Relaxed structures: GaAs0.75P0.25/GaAs0.9375P0.0625 on GaAs(001)

Each layer is strained to the substrate's lattice, and an alloy is one quasirandom cell.

A superlattice of the two layers (As41Ga48P7), relaxed in r2SCAN:
96
Lattice="7.9917 0 0 0 7.9917 0 0 0 33.5095" pbc="T T T"
Ga 3.996 0.001 0.686
Ga 4.039 3.996 0.719
Ga 7.948 4.004 0.735
Ga 0.001 7.987 0.695
As 2.007 4.004 2.103
P 5.985 4.005 2.083
As 2.005 7.984 2.106
As 5.988 7.986 2.086
Ga 5.99 2.046 3.429
Ga 2.001 2.001 3.496
Ga 5.951 5.949 3.465
Ga 2.047 5.99 3.532
As 4.021 2.004 4.867
As 7.967 2.006 4.864
P 4.024 5.986 4.864
As 7.97 5.986 4.861
Ga 4.046 4.04 6.235
Ga 4.053 7.945 6.226
Ga 7.942 3.999 6.274
Ga 7.935 7.988 6.26
As 2.006 4.002 7.607
P 5.986 4.004 7.611
As 2.005 7.984 7.607
P 5.987 7.983 7.609
Ga 5.986 1.997 8.921
Ga 5.994 5.994 8.935
Ga 2.004 2.004 9.007
Ga 1.997 5.987 9.017
As 4.021 2.006 10.377
As 7.966 2.005 10.379
As 4.02 5.986 10.379
As 7.967 5.986 10.38
Ga 4.007 0.001 11.764
Ga 4.05 3.995 11.8
Ga 7.935 4.002 11.811
Ga 7.979 7.985 11.775
As 2.004 4.002 13.16
P 5.985 4.003 13.18
As 2.005 7.985 13.165
As 5.986 7.985 13.184
Ga 5.99 2.045 14.523
Ga 2 2.002 14.555
Ga 5.949 5.948 14.559
Ga 2.044 5.989 14.587
As 4.003 2.006 15.946
As 7.983 2.007 15.944
P 4.003 5.984 15.941
As 7.985 5.985 15.94
Ga 3.995 4.042 17.314
Ga 4.005 7.945 17.3
Ga 7.983 7.989 17.34
Ga 0.001 3.998 17.354
As 2.007 4.003 18.742
As 5.985 4.003 18.746
As 2.007 7.984 18.724
As 5.985 7.984 18.744
Ga 2.005 1.995 20.142
Ga 5.987 1.997 20.147
Ga 1.998 5.996 20.152
Ga 5.994 5.994 20.157
As 0.002 1.997 21.563
As 3.995 1.997 21.563
As 0.001 5.995 21.562
As 3.995 5.995 21.563
Ga 3.995 0 22.972
Ga 0.001 4.003 22.98
Ga 3.995 3.996 22.97
Ga 0.001 7.985 22.981
As 2.005 4.004 24.388
As 5.987 4.005 24.387
As 2.005 7.983 24.388
As 5.987 7.983 24.387
Ga 2.001 1.998 25.779
Ga 5.991 1.997 25.78
Ga 2.044 5.994 25.818
Ga 5.948 5.995 25.819
As 0.001 1.997 27.184
As 3.995 1.997 27.189
As 0.001 5.995 27.183
P 3.995 5.995 27.187
Ga 0 3.998 28.587
Ga 3.996 4.042 28.553
Ga 3.994 7.946 28.558
Ga 0.002 7.989 28.592
As 2.005 4.004 29.98
As 5.987 4.004 29.98
As 2.005 7.984 29.996
As 5.987 7.984 29.981
Ga 2.004 2.008 31.395
Ga 5.988 1.998 31.385
Ga 1.997 5.985 31.407
Ga 5.995 5.994 31.397
As 4.002 2.006 32.805
As 7.987 2.008 32.807
As 4.001 5.987 32.806
As 7.986 5.986 32.809
